Relaxed crystal structures

Ba2Ni3O5 (I-4m2), relaxed in r2SCAN:
{"group": "I-4m2", "cell": {"a": 5.583, "c": 9.457}, "sites": [["Ba", "4e", 0, 0, 0.3081], ["Ni", "2a", 0, 0, 0], ["Ni", "4f", 0, 0.5, 0.0394], ["O", "8g", 0.2361, 0.2361, 0], ["O", "2c", 0, 0.5, 0.25]]}

Ba2NiMn2O5 (I-4m2), relaxed in r2SCAN:
{"group": "I-4m2", "cell": {"a": 5.669, "c": 9.416}, "sites": [["Ba", "4e", 0, 0, 0.3023], ["Ni", "2a", 0, 0, 0], ["Mn", "4f", 0, 0.5, 0.0331], ["O", "8g", 0.2489, 0.2489, 0], ["O", "2c", 0, 0.5, 0.25]]}

BaNiS2 (I212121), relaxed in r2SCAN:
{"group": "I2_12_12_1", "cell": {"a": 7.028, "b": 7.142, "c": 7.386}, "sites": [["Ba", "4c", 0, 0.25, 0.6286], ["Ni", "4c", 0, 0.25, 0.1357], ["S", "4a", 0.8465, 0, 0.25], ["S", "4b", 0.25, 0.1055, 0]]}

BaNiS2 (I212121), relaxed in HSE06:
{"group": "I2_12_12_1", "cell": {"a": 7.072, "b": 7.137, "c": 7.567}, "sites": [["Ba", "4c", 0, 0.25, 0.6289], ["Ni", "4c", 0, 0.25, 0.1343], ["S", "4a", 0.8376, 0, 0.25], ["S", "4b", 0.25, 0.0957, 0]]}

Ba2NiCoO5 (I41md), relaxed in r2SCAN:
{"group": "I4_1md", "cell": {"a": 5.556, "c": 18.334}, "sites": [["Ba", "4a", 0, 0, 0.286], ["Ba", "4a", 0, 0, 0.7152], ["Ni", "4a", 0, 0, 0.1176], ["Co", "4a", 0, 0, 0.8911], ["O", "16c", 0.2194, 0.2554, 0.121], ["O", "4a", 0, 0, -0.0086]]}

Ba2NiCoO5 (C2), relaxed in r2SCAN:
{"group": "C2", "cell": {"a": 7.792, "b": 7.794, "c": 9.701, "beta": 113.57}, "sites": [["Ba", "4c", 0.2018, 0, 0.4275], ["Ba", "4c", 0.2242, 0.2499, 0.9256], ["Ni", "4c", 0.1643, 0.7921, 0.7238], ["Co", "4c", 0.0578, 0.54, 0.2193], ["O", "2a", 0, 0.491, 0], ["O", "2b", 0, 0.74, 0.5], ["O", "4c", 0.0348, 0.7775, 0.2105], ["O", "4c", 0.1083, 0.3175, 0.2987], ["O", "4c", 0.1723, 0.0304, 0.7094], ["O", "4c", 0.1916, 0.5631, 0.7964]]}

Ba2Ni2O5 (I41/amd), relaxed in PBEsol:
{"group": "I4_1/amd", "origin": 1, "cell": {"a": 5.538, "c": 17.496}, "sites": [["Ba", "8e", 0, 0, 0.2845], ["Ni", "8e", 0, 0, 0.1126], ["O", "16f", 0.2201, 0.25, 0.125], ["O", "4a", 0, 0, 0]]}

Ba2Ni2O5 (Fdd2), relaxed in PBEsol:
{"group": "Fdd2", "cell": {"a": 7.758, "b": 17.498, "c": 7.726}, "sites": [["Ba", "16b", 0.0136, 0.2136, 0.509], ["Ni", "16b", 0.0508, 0.1128, 0.0491], ["O", "8a", 0, 0, 0.0054], ["O", "16b", 0.0698, 0.1045, 0.2886], ["O", "16b", 0.0383, 0.1468, 0.8197]]}
